Relaxed structures from a DFT study of Cu substituting for Al at the metastable form of the coincidence interface of Al-terminated θ-CuAl2(001) with Ta-terminated WC-type TaN(0001)

They can include metastable forms and reference structures, such as a clean host or a free molecule. Learned potentials proposed many of the starting structures, and made any amorphous part.

A periodic cell (Al61Cu32N45Ta60), relaxed in r2SCAN with the first 48 atoms held:
198
Lattice="6.0007 6.0007 0 -12.0015 6.0007 0 -0.606 -0.1212 23.9864" pbc="T T T"
Cu -1.66 2.664 0.039
Cu 0.031 4.351 0.043
Al -8.391 5.079 0.221
Al -3.814 6.517 0.208
Al -0.982 6.486 0.233
Al 1.763 6.913 0.218
Al -7.09 9.76 0.18
Al -3.794 3.675 0.252
Al -6.525 7.131 0.318
Al -4.448 9.22 0.32
Al 0.665 2.027 0.424
Al 2.387 4.179 0.419
Al 4.504 6.298 0.414
Al -0.2 8.895 1.339
N -9.244 5.205 20.308
N -4.458 6.418 20.344
N -7.236 7.208 20.335
N -5.248 9.198 20.336
N -0.849 2.811 20.407
N -3.647 3.6 20.357
N -6.449 4.395 20.377
N 1.171 4.793 20.398
N -1.64 5.608 20.356
N -12.043 5.995 20.354
N 3.167 6.791 20.399
N 0.359 7.603 20.383
N -10.034 8.004 20.353
N -2.434 8.411 20.378
N -8.046 10.007 20.364
Ta -4.007 1.992 21.831
Ta -2.058 4.021 21.84
Ta -4.83 4.807 21.794
Ta -7.667 5.622 21.779
Ta -0.032 5.969 21.827
Ta -10.415 6.375 21.762
Ta -2.847 6.792 21.793
Ta -8.406 8.381 21.798
Ta -3.663 9.628 21.781
Ta -6.42 10.367 21.802
Ta -1.217 1.165 21.878
Ta 0.796 3.179 21.876
Ta 2.786 5.175 21.927
Ta -5.641 7.603 21.858
Ta -0.816 8.777 21.917
Cu -6.507 4.689 23.848
Cu -2.725 8.471 23.845
Cu -11.469 5.581 23.948
Cu -9.609 7.434 23.943
Cu -5.784 10.888 1.937
Cu -2.825 2 1.969
Cu 0.656 5.523 1.988
Cu -8.241 8.456 1.965
Cu -5.281 5.318 2.052
Cu -2.596 8.023 2.065
Al -1.291 3.966 2.464
Al -9.676 6.33 2.545
Al -0.55 1.171 3.006
Al 1.488 3.23 3.035
Al -7.698 4.38 3.224
Al -3.218 5.964 3.348
Al -6.484 7.236 3.263
Al -4.532 9.172 3.251
Al -4.534 3.209 3.369
Al 2.514 6.169 3.408
Al -0.498 7.275 3.403
Al -7.644 10.314 3.36
Cu -2.459 2.279 4.332
Cu -8.597 8.124 4.327
Cu -5.473 11.254 4.288
Cu -5.53 5.24 4.404
Cu 0.423 5.178 4.359
Cu -2.538 8.239 4.457
Al 4.452 6.186 5.549
Al -10.606 7.227 5.531
Al -6.548 9.142 5.51
Al -6.518 3.202 5.587
Al -0.419 3.153 5.551
Al 2.463 4.211 5.608
Al -3.399 4.303 5.642
Al -7.609 6.119 5.616
Al -4.559 7.276 5.555
Al -3.489 10.267 5.61
Al -1.6 6.237 5.714
Al 1.409 7.296 5.653
Cu -2.461 2.212 6.71
Cu -5.57 11.223 6.715
Cu -5.455 5.246 6.764
Cu 0.46 5.211 6.784
Cu -8.62 8.156 6.758
Cu -2.587 8.303 6.993
Al -4.942 8.963 7.67
Al -7.682 10.239 7.831
Al -4.445 3.206 7.929
Al -0.457 7.407 7.882
Al -7.268 4.198 8.019
Al -1.53 4.237 8.008
Al -9.52 6.138 8.008
Al -3.428 6.248 8.048
Al -0.419 1.165 8.112
Al 2.437 6.202 8.061
Al -6.683 7.055 8.059
Al 1.396 3.282 8.211
Cu -2.471 2.202 9.044
Cu -5.573 10.922 9.101
Cu -5.288 5.14 9.166
Cu 0.228 5.525 9.175
Cu -8.532 8.263 9.199
Cu -3.285 9.796 9.168
Al -3.686 3.573 10.744
Al -7.784 10.129 10.705
Cu 1.643 1.946 10.823
Al -0.807 2.773 10.78
Al -6.771 4.355 10.824
Al 1.482 4.46 10.843
Al -1.629 5.527 10.79
Al -9.41 5.579 10.821
Al -4.371 6.478 10.847
Al -7.073 7.105 10.778
Al 0.369 7.519 10.763
Al -5.123 9.223 10.823
Al 3.16 6.741 10.866
Al -2.388 8.281 10.855
Cu -0.178 0.2 10.992
Ta -8.443 8.41 13.04
Ta -4.052 1.984 13.092
Ta 0.745 3.186 13.122
Ta -2.046 3.986 13.081
Ta -4.843 4.788 13.096
Ta 2.78 5.188 13.109
Ta -7.644 5.616 13.085
Ta -0.024 5.969 13.116
Ta -10.453 6.413 13.147
Ta -2.821 6.781 13.116
Ta -5.62 7.611 13.078
Ta -0.828 8.785 13.094
Ta -3.611 9.617 13.118
Ta -6.422 10.403 13.11
Ta -1.259 1.203 13.161
N -7.245 7.22 14.545
N -0.858 2.809 14.594
N -3.656 3.602 14.567
N -6.444 4.402 14.56
N 1.164 4.797 14.584
N -9.244 5.214 14.576
N -1.636 5.598 14.573
N -12.056 6.009 14.588
N -4.444 6.403 14.562
N 3.144 6.801 14.596
N 0.353 7.588 14.574
N -10.041 8.016 14.569
N -2.435 8.399 14.567
N -5.23 9.214 14.565
N -8.041 9.998 14.561
Ta -1.246 1.201 16.033
Ta -4.045 1.997 16.018
Ta 0.759 3.202 16.024
Ta -2.043 3.999 16.017
Ta -4.84 4.799 16.004
Ta 2.759 5.198 16.026
Ta -7.637 5.603 15.998
Ta -0.038 5.996 16.02
Ta -10.441 6.405 16.013
Ta -2.838 6.798 16.012
Ta -5.638 7.603 15.997
Ta -8.438 8.403 15.996
Ta -0.837 8.798 16.012
Ta -3.635 9.601 16.005
Ta -6.44 10.401 16.01
N -7.24 7.205 17.449
N -0.844 2.804 17.485
N -3.644 3.6 17.471
N -6.441 4.399 17.461
N 1.159 4.801 17.486
N -9.239 5.203 17.451
N -1.641 5.601 17.472
N -12.048 6.005 17.469
N -4.443 6.403 17.458
N 3.155 6.801 17.487
N 0.358 7.602 17.477
N -10.043 8.01 17.463
N -2.436 8.402 17.465
N -5.241 9.202 17.454
N -8.045 10.005 17.465
Ta -1.24 1.201 18.946
Ta -4.04 1.996 18.935
Ta 0.76 3.2 18.943
Ta -2.04 3.999 18.93
Ta -4.841 4.798 18.915
Ta 2.761 5.199 18.946
Ta -7.636 5.598 18.899
Ta -0.036 6 18.935
Ta -10.441 6.403 18.901
Ta -2.837 6.801 18.916
Ta -5.639 7.6 18.907
Ta -8.439 8.402 18.908
Ta -0.837 8.799 18.938
Ta -3.636 9.599 18.902
Ta -6.441 10.4 18.912

A periodic cell (Al61Cu32N45Ta60), relaxed in r2SCAN with the first 48 atoms held:
198
Lattice="6.0007 6.0007 0 -12.0015 6.0007 0 -0.606 -0.1212 23.9864" pbc="T T T"
Cu -1.66 2.664 0.039
Cu 0.031 4.351 0.043
Al -8.391 5.079 0.221
Al -3.814 6.517 0.208
Al -0.982 6.486 0.233
Al 1.763 6.913 0.218
Al -7.09 9.76 0.18
Al -3.794 3.675 0.252
Al -6.525 7.131 0.318
Al -4.448 9.22 0.32
Al 0.665 2.027 0.424
Al 2.387 4.179 0.419
Al 4.504 6.298 0.414
Al -0.2 8.895 1.339
N -9.244 5.205 20.308
N -4.458 6.418 20.344
N -7.236 7.208 20.335
N -5.248 9.198 20.336
N -0.849 2.811 20.407
N -3.647 3.6 20.357
N -6.449 4.395 20.377
N 1.171 4.793 20.398
N -1.64 5.608 20.356
N -12.043 5.995 20.354
N 3.167 6.791 20.399
N 0.359 7.603 20.383
N -10.034 8.004 20.353
N -2.434 8.411 20.378
N -8.046 10.007 20.364
Ta -4.007 1.992 21.831
Ta -2.058 4.021 21.84
Ta -4.83 4.807 21.794
Ta -7.667 5.622 21.779
Ta -0.032 5.969 21.827
Ta -10.415 6.375 21.762
Ta -2.847 6.792 21.793
Ta -8.406 8.381 21.798
Ta -3.663 9.628 21.781
Ta -6.42 10.367 21.802
Ta -1.217 1.165 21.878
Ta 0.796 3.179 21.876
Ta 2.786 5.175 21.927
Ta -5.641 7.603 21.858
Ta -0.816 8.777 21.917
Cu -6.507 4.689 23.848
Cu -2.725 8.471 23.845
Cu -11.469 5.581 23.948
Cu -9.609 7.434 23.943
Cu -5.802 10.912 1.937
Cu -2.844 2.015 1.967
Cu 0.622 5.543 1.984
Cu -8.265 8.468 1.955
Cu -5.324 5.333 2.059
Cu -2.623 8.051 2.068
Al -1.331 3.988 2.451
Al -9.702 6.343 2.554
Al -0.578 1.196 3.012
Al 1.448 3.247 3.023
Al -7.737 4.377 3.215
Al -4.575 9.186 3.245
Al -3.255 5.975 3.335
Al -6.527 7.246 3.264
Al -7.699 10.35 3.324
Al -4.565 3.224 3.371
Al 2.466 6.198 3.406
Al -0.532 7.307 3.413
Cu -2.502 2.299 4.334
Cu 0.37 5.195 4.346
Cu -8.646 8.145 4.307
Cu -5.532 11.263 4.296
Cu -5.589 5.241 4.412
Cu -2.589 8.251 4.46
Al -0.465 3.166 5.542
Al 4.404 6.211 5.546
Al -10.651 7.236 5.524
Al -4.626 7.274 5.521
Al -6.617 9.167 5.46
Al -6.6 3.227 5.624
Al 2.41 4.221 5.586
Al -3.472 4.316 5.645
Al -7.694 6.124 5.576
Al 1.362 7.333 5.642
Al -3.557 10.277 5.616
Al -1.666 6.245 5.702
Cu -2.504 2.228 6.718
Cu -8.677 8.159 6.749
Cu -5.632 11.244 6.729
Cu -5.563 5.233 6.776
Cu 0.408 5.234 6.76
Cu -2.65 8.326 6.988
Al -5.106 8.909 7.606
Al -7.777 10.269 7.797
Al -4.507 3.251 7.939
Al -0.498 7.404 7.853
Al -1.573 4.246 7.995
Al -3.483 6.257 7.997
Al -6.805 6.981 8.023
Al -9.617 6.185 8.072
Al 2.37 6.24 8.059
Al -0.49 1.178 8.188
Al 1.361 3.299 8.163
Al -7.235 4.068 8.289
Cu -3.454 9.772 8.992
Cu -2.572 2.254 9.055
Cu -5.71 10.857 9.094
Cu -5.316 5.258 9.175
Cu 0.168 5.541 9.157
Cu -8.529 8.286 9.208
Al -7.014 6.901 10.736
Al 0.328 7.617 10.743
Al -7.812 10.139 10.716
Al -0.894 2.842 10.78
Al -3.758 3.641 10.751
Al -1.648 5.604 10.795
Al -4.301 6.538 10.842
Al -10.297 7.847 10.782
Al -5.151 9.2 10.836
Cu -6.55 4.246 10.932
Al 1.416 4.572 10.85
Al -9.268 5.28 10.858
Al 3.172 6.763 10.867
Al -2.355 8.513 10.852
Cu -0.186 0.194 10.985
Ta -8.423 8.393 13.043
Ta -4.041 1.989 13.098
Ta 0.764 3.186 13.101
Ta -2.039 4.002 13.079
Ta -4.83 4.8 13.099
Ta 2.786 5.189 13.1
Ta -7.632 5.589 13.096
Ta -0.014 5.987 13.114
Ta -10.425 6.387 13.123
Ta -2.81 6.803 13.106
Ta -5.624 7.602 13.084
Ta -0.817 8.78 13.125
Ta -6.416 10.395 13.113
Ta -1.24 1.208 13.153
Ta -3.621 9.596 13.153
N -7.239 7.21 14.549
N -0.846 2.812 14.585
N -3.646 3.604 14.569
N -6.434 4.399 14.565
N 1.171 4.796 14.576
N -9.237 5.203 14.584
N -1.628 5.603 14.57
N -12.045 6.006 14.579
N -4.435 6.407 14.565
N 3.158 6.8 14.587
N 0.367 7.591 14.585
N -10.031 8.009 14.558
N -2.428 8.398 14.587
N -5.237 9.207 14.579
N -8.034 9.994 14.557
Ta -1.237 1.201 16.027
Ta -4.034 1.996 16.02
Ta 0.766 3.2 16.019
Ta -2.035 4 16.014
Ta -4.832 4.798 16.006
Ta 2.766 5.197 16.021
Ta -7.632 5.601 16.001
Ta -0.03 5.995 16.02
Ta -10.436 6.403 16.009
Ta -2.831 6.797 16.014
Ta -5.634 7.6 16.002
Ta -8.434 8.4 15.995
Ta -0.829 8.796 16.021
Ta -3.632 9.598 16.016
Ta -6.436 10.4 16.01
N -0.839 2.804 17.482
N -3.637 3.599 17.471
N -6.436 4.399 17.465
N 1.164 4.8 17.482
N -9.236 5.203 17.454
N -1.635 5.6 17.472
N -12.044 6.005 17.466
N -4.438 6.402 17.461
N 3.161 6.8 17.485
N -7.238 7.204 17.452
N 0.365 7.6 17.479
N -10.04 8.008 17.461
N -2.432 8.4 17.47
N -5.24 9.201 17.459
N -8.043 10.004 17.464
Ta -1.238 1.201 18.944
Ta -4.037 1.996 18.935
Ta 0.762 3.2 18.942
Ta -2.036 3.998 18.93
Ta -4.838 4.797 18.916
Ta 2.764 5.199 18.945
Ta -7.635 5.597 18.901
Ta -0.033 5.999 18.935
Ta -10.44 6.403 18.901
Ta -2.835 6.8 18.917
Ta -5.637 7.599 18.909
Ta -8.438 8.402 18.908
Ta -0.834 8.799 18.94
Ta -3.634 9.598 18.905
Ta -6.44 10.4 18.912

A periodic cell (Al61Cu32N45Ta60), relaxed in r2SCAN with the first 48 atoms held:
198
Lattice="6.0007 6.0007 0 -12.0015 6.0007 0 -0.606 -0.1212 23.9864" pbc="T T T"
Cu -1.66 2.664 0.039
Cu 0.031 4.351 0.043
Al -8.391 5.079 0.221
Al -3.814 6.517 0.208
Al -0.982 6.486 0.233
Al 1.763 6.913 0.218
Al -7.09 9.76 0.18
Al -3.794 3.675 0.252
Al -6.525 7.131 0.318
Al -4.448 9.22 0.32
Al 0.665 2.027 0.424
Al 2.387 4.179 0.419
Al 4.504 6.298 0.414
Al -0.2 8.895 1.339
N -9.244 5.205 20.308
N -4.458 6.418 20.344
N -7.236 7.208 20.335
N -5.248 9.198 20.336
N -0.849 2.811 20.407
N -3.647 3.6 20.357
N -6.449 4.395 20.377
N 1.171 4.793 20.398
N -1.64 5.608 20.356
N -12.043 5.995 20.354
N 3.167 6.791 20.399
N 0.359 7.603 20.383
N -10.034 8.004 20.353
N -2.434 8.411 20.378
N -8.046 10.007 20.364
Ta -4.007 1.992 21.831
Ta -2.058 4.021 21.84
Ta -4.83 4.807 21.794
Ta -7.667 5.622 21.779
Ta -0.032 5.969 21.827
Ta -10.415 6.375 21.762
Ta -2.847 6.792 21.793
Ta -8.406 8.381 21.798
Ta -3.663 9.628 21.781
Ta -6.42 10.367 21.802
Ta -1.217 1.165 21.878
Ta 0.796 3.179 21.876
Ta 2.786 5.175 21.927
Ta -5.641 7.603 21.858
Ta -0.816 8.777 21.917
Cu -6.507 4.689 23.848
Cu -2.725 8.471 23.845
Cu -11.469 5.581 23.948
Cu -9.609 7.434 23.943
Cu -5.779 10.893 1.938
Cu -2.824 2.007 1.964
Cu -5.28 5.329 2.049
Cu 0.655 5.53 1.984
Cu -8.241 8.463 1.966
Cu -2.592 8.037 2.066
Al -1.294 3.977 2.454
Al -9.674 6.346 2.546
Al -0.543 1.181 3.001
Al 1.49 3.237 3.038
Al -7.683 4.401 3.223
Al -3.213 5.98 3.34
Al -6.475 7.253 3.261
Al -4.521 9.192 3.252
Al -4.528 3.224 3.363
Al 2.516 6.183 3.399
Al -0.491 7.288 3.402
Al -7.643 10.333 3.353
Cu -2.446 2.298 4.319
Cu -8.582 8.145 4.333
Cu -5.463 11.276 4.291
Cu 0.429 5.195 4.35
Cu -5.517 5.261 4.404
Cu -2.528 8.261 4.452
Al -0.402 3.169 5.539
Al 4.472 6.214 5.545
Al -4.554 7.302 5.541
Al -6.536 9.178 5.497
Al -6.503 3.227 5.573
Al 2.476 4.242 5.601
Al -3.394 4.319 5.628
Al -7.591 6.142 5.629
Al -10.575 7.241 5.555
Al 1.425 7.322 5.641
Al -3.472 10.296 5.616
Al -1.608 6.258 5.712
Cu -2.442 2.238 6.698
Cu -5.544 11.258 6.723
Cu 0.458 5.247 6.762
Cu -5.434 5.275 6.766
Cu -8.586 8.185 6.754
Cu -2.581 8.326 6.974
Al -4.956 8.984 7.652
Al -7.661 10.316 7.824
Al -4.438 3.214 7.904
Al -0.459 7.446 7.869
Al -7.297 4.268 7.96
Al -1.555 4.279 7.976
Al -0.388 1.219 8.092
Al 1.399 3.334 8.147
Al 2.424 6.241 8.055
Al -3.467 6.321 8.083
Al -6.657 7.064 8.107
Al -9.497 6.183 8.155
Cu -2.461 2.227 9.03
Cu 0.192 5.55 9.147
Cu -3.261 9.726 9.128
Cu -5.526 10.955 9.101
Cu -5.292 5.095 9.178
Cu -8.52 8.366 9.156
Al -3.709 3.576 10.737
Al -7.811 10.14 10.736
Al -0.855 2.801 10.789
Al -6.897 4.376 10.795
Al -1.66 5.537 10.79
Al -4.449 6.504 10.841
Al -7.243 7.086 10.804
Al 0.346 7.531 10.762
Al -10.224 7.809 10.777
Al -5.131 9.256 10.824
Al 1.411 4.56 10.851
Cu -9.47 5.357 10.899
Al 3.163 6.766 10.86
Al -2.419 8.251 10.858
Cu -0.165 0.19 10.997
Ta -4.058 1.982 13.087
Ta 0.755 3.18 13.098
Ta -2.05 3.984 13.081
Ta -4.858 4.785 13.088
Ta 2.777 5.189 13.104
Ta -7.651 5.606 13.096
Ta -0.033 5.968 13.121
Ta -10.437 6.393 13.147
Ta -2.835 6.769 13.113
Ta -5.638 7.615 13.07
Ta -8.442 8.417 13.085
Ta -0.835 8.777 13.091
Ta -3.615 9.6 13.131
Ta -6.422 10.402 13.12
Ta -1.251 1.201 13.156
N -0.853 2.806 14.588
N -3.661 3.6 14.562
N -6.45 4.395 14.56
N 1.161 4.792 14.578
N -9.25 5.205 14.581
N -1.641 5.594 14.573
N -12.051 6.006 14.589
N -4.453 6.398 14.559
N 3.146 6.799 14.589
N -7.248 7.218 14.554
N 0.35 7.585 14.574
N -10.043 8.01 14.576
N -2.438 8.391 14.57
N -5.234 9.209 14.57
N -8.042 10.005 14.576
Ta -1.246 1.2 16.031
Ta -4.046 1.995 16.015
Ta 0.758 3.2 16.023
Ta -2.045 3.996 16.014
Ta -4.843 4.795 16.002
Ta 2.758 5.198 16.026
Ta -7.639 5.599 16
Ta -0.04 5.992 16.019
Ta -10.442 6.403 16.017
Ta -2.841 6.793 16.011
Ta -5.64 7.599 15.998
Ta -8.439 8.402 16.005
Ta -0.84 8.793 16.012
Ta -3.637 9.596 16.008
Ta -6.441 10.401 16.014
N -0.845 2.803 17.483
N -3.645 3.597 17.469
N -6.443 4.396 17.461
N 1.158 4.8 17.485
N -9.24 5.201 17.454
N -1.642 5.598 17.471
N -12.049 6.004 17.47
N -4.445 6.4 17.458
N 3.155 6.801 17.486
N -7.241 7.203 17.453
N 0.357 7.599 17.476
N -10.045 8.009 17.466
N -2.437 8.398 17.465
N -5.243 9.2 17.457
N -8.046 10.006 17.469
Ta -1.241 1.201 18.946
Ta -4.041 1.995 18.934
Ta 0.759 3.2 18.943
Ta -2.04 3.998 18.929
Ta -4.841 4.797 18.914
Ta 2.761 5.199 18.947
Ta -7.637 5.596 18.9
Ta -0.037 5.999 18.934
Ta -10.442 6.402 18.903
Ta -2.838 6.799 18.916
Ta -5.639 7.599 18.908
Ta -8.44 8.402 18.911
Ta -0.838 8.798 18.938
Ta -3.636 9.597 18.903
Ta -6.441 10.4 18.914

A periodic cell (Al61Cu32N45Ta60), relaxed in r2SCAN with the first 48 atoms held:
198
Lattice="6.0007 6.0007 0 -12.0015 6.0007 0 -0.606 -0.1212 23.9864" pbc="T T T"
Cu -1.66 2.664 0.039
Cu 0.031 4.351 0.043
Al -8.391 5.079 0.221
Al -3.814 6.517 0.208
Al -0.982 6.486 0.233
Al 1.763 6.913 0.218
Al -7.09 9.76 0.18
Al -3.794 3.675 0.252
Al -6.525 7.131 0.318
Al -4.448 9.22 0.32
Al 0.665 2.027 0.424
Al 2.387 4.179 0.419
Al 4.504 6.298 0.414
Al -0.2 8.895 1.339
N -9.244 5.205 20.308
N -4.458 6.418 20.344
N -7.236 7.208 20.335
N -5.248 9.198 20.336
N -0.849 2.811 20.407
N -3.647 3.6 20.357
N -6.449 4.395 20.377
N 1.171 4.793 20.398
N -1.64 5.608 20.356
N -12.043 5.995 20.354
N 3.167 6.791 20.399
N 0.359 7.603 20.383
N -10.034 8.004 20.353
N -2.434 8.411 20.378
N -8.046 10.007 20.364
Ta -4.007 1.992 21.831
Ta -2.058 4.021 21.84
Ta -4.83 4.807 21.794
Ta -7.667 5.622 21.779
Ta -0.032 5.969 21.827
Ta -10.415 6.375 21.762
Ta -2.847 6.792 21.793
Ta -8.406 8.381 21.798
Ta -3.663 9.628 21.781
Ta -6.42 10.367 21.802
Ta -1.217 1.165 21.878
Ta 0.796 3.179 21.876
Ta 2.786 5.175 21.927
Ta -5.641 7.603 21.858
Ta -0.816 8.777 21.917
Cu -6.507 4.689 23.848
Cu -2.725 8.471 23.845
Cu -11.469 5.581 23.948
Cu -9.609 7.434 23.943
Cu -2.819 1.995 1.965
Cu -5.298 5.324 2.049
Cu 0.654 5.523 1.97
Cu -8.236 8.47 1.964
Cu -5.771 10.882 1.959
Cu -2.587 8.039 2.073
Al -1.296 3.961 2.489
Al -9.671 6.344 2.516
Al -0.544 1.154 3.015
Al 1.495 3.21 3.024
Al -7.7 4.375 3.213
Al -4.531 3.222 3.347
Al -3.27 5.997 3.338
Al -6.474 7.26 3.262
Al -4.528 9.157 3.284
Al 2.543 6.128 3.368
Al -0.486 7.277 3.395
Al -7.593 10.277 3.419
Cu -2.491 2.25 4.325
Cu 0.426 5.162 4.317
Cu -8.592 8.129 4.334
Cu -5.448 11.252 4.333
Cu -5.556 5.249 4.405
Cu -2.523 8.238 4.47
Al -0.454 3.129 5.475
Al -6.49 3.203 5.616
Al 2.48 4.226 5.576
Al -3.492 4.279 5.627
Al -7.614 6.173 5.577
Al -1.651 6.154 5.609
Al 4.481 6.202 5.562
Al -10.598 7.243 5.573
Al -4.542 7.297 5.616
Al 1.434 7.268 5.595
Al -6.487 9.14 5.623
Al -3.487 10.257 5.624
Cu -2.478 2.221 6.712
Cu 0.448 5.117 6.716
Cu -5.537 5.267 6.778
Cu -8.594 8.207 6.765
Cu -5.548 11.22 6.786
Cu -2.454 8.293 6.996
Al -0.387 7.144 7.701
Al -7.847 4.674 7.846
Al -7.73 10.338 7.81
Al -4.519 3.213 7.918
Al -1.686 4.326 7.913
Al -4.581 9.1 7.903
Al -6.559 7.267 8.007
Al 1.378 3.237 8.138
Al 2.364 6.22 8.101
Al -3.566 6.349 8.102
Al -0.544 1.126 8.182
Al -9.81 6.461 8.235
Cu -2.541 2.281 9.042
Cu -0.765 8.958 9.036
Cu 0.162 5.314 9.133
Cu -5.497 5.18 9.15
Cu -8.484 8.398 9.201
Cu -5.671 10.854 9.176
Al -7.126 7.036 10.747
Al 0.308 7.485 10.741
Al -7.767 10.194 10.73
Al -0.847 2.922 10.756
Al -3.759 3.605 10.75
Al 1.488 4.571 10.848
Al -9.461 5.192 10.801
Al -1.7 5.634 10.777
Al -4.351 6.501 10.823
Al -10.211 7.856 10.814
Al -5.106 9.106 10.809
Al -6.801 4.33 10.94
Al 3.181 6.804 10.869
Cu -2.426 8.3 10.896
Cu -0.167 0.276 10.982
Ta -4.061 1.992 13.084
Ta 0.764 3.197 13.1
Ta -2.046 3.996 13.08
Ta -4.856 4.793 13.093
Ta 2.79 5.202 13.106
Ta -7.666 5.619 13.103
Ta -0.027 5.972 13.115
Ta -10.43 6.403 13.138
Ta -2.827 6.782 13.114
Ta -5.64 7.602 13.084
Ta -8.429 8.417 13.064
Ta -0.837 8.765 13.138
Ta -3.612 9.593 13.106
Ta -6.401 10.403 13.107
Ta -1.241 1.218 13.152
N -0.849 2.817 14.587
N -3.657 3.603 14.563
N -6.453 4.401 14.568
N 1.17 4.797 14.581
N -9.247 5.202 14.581
N -1.638 5.599 14.573
N -12.048 6.014 14.582
N -4.448 6.403 14.564
N 3.153 6.807 14.585
N -7.248 7.219 14.559
N 0.353 7.587 14.582
N -10.032 8.018 14.568
N -2.438 8.391 14.58
N -5.232 9.207 14.564
N -8.031 10.007 14.562
Ta -1.241 1.204 16.027
Ta -4.042 1.998 16.017
Ta 0.763 3.204 16.022
Ta -2.042 4 16.014
Ta -4.842 4.797 16.005
Ta 2.764 5.202 16.023
Ta -7.638 5.602 16.005
Ta -0.036 5.994 16.02
Ta -10.439 6.406 16.012
Ta -2.84 6.795 16.012
Ta -5.638 7.601 16.001
Ta -8.436 8.406 16.001
Ta -0.838 8.796 16.02
Ta -3.637 9.598 16.007
Ta -6.437 10.404 16.008
N -0.842 2.805 17.483
N -3.643 3.599 17.469
N -6.442 4.399 17.465
N 1.162 4.802 17.484
N -9.241 5.203 17.453
N -1.64 5.6 17.472
N -12.046 6.007 17.467
N -4.443 6.402 17.46
N 3.158 6.803 17.484
N -7.24 7.205 17.454
N 0.36 7.601 17.478
N -10.042 8.011 17.464
N -2.438 8.4 17.468
N -5.242 9.202 17.456
N -8.043 10.008 17.466
Ta -1.24 1.202 18.944
Ta -4.039 1.996 18.934
Ta 0.761 3.201 18.942
Ta -2.039 3.999 18.929
Ta -4.84 4.798 18.915
Ta 2.762 5.2 18.945
Ta -7.637 5.598 18.901
Ta -0.036 6 18.935
Ta -10.441 6.403 18.901
Ta -2.837 6.8 18.917
Ta -5.639 7.6 18.909
Ta -8.438 8.403 18.91
Ta -0.837 8.799 18.939
Ta -3.636 9.598 18.903
Ta -6.441 10.401 18.912
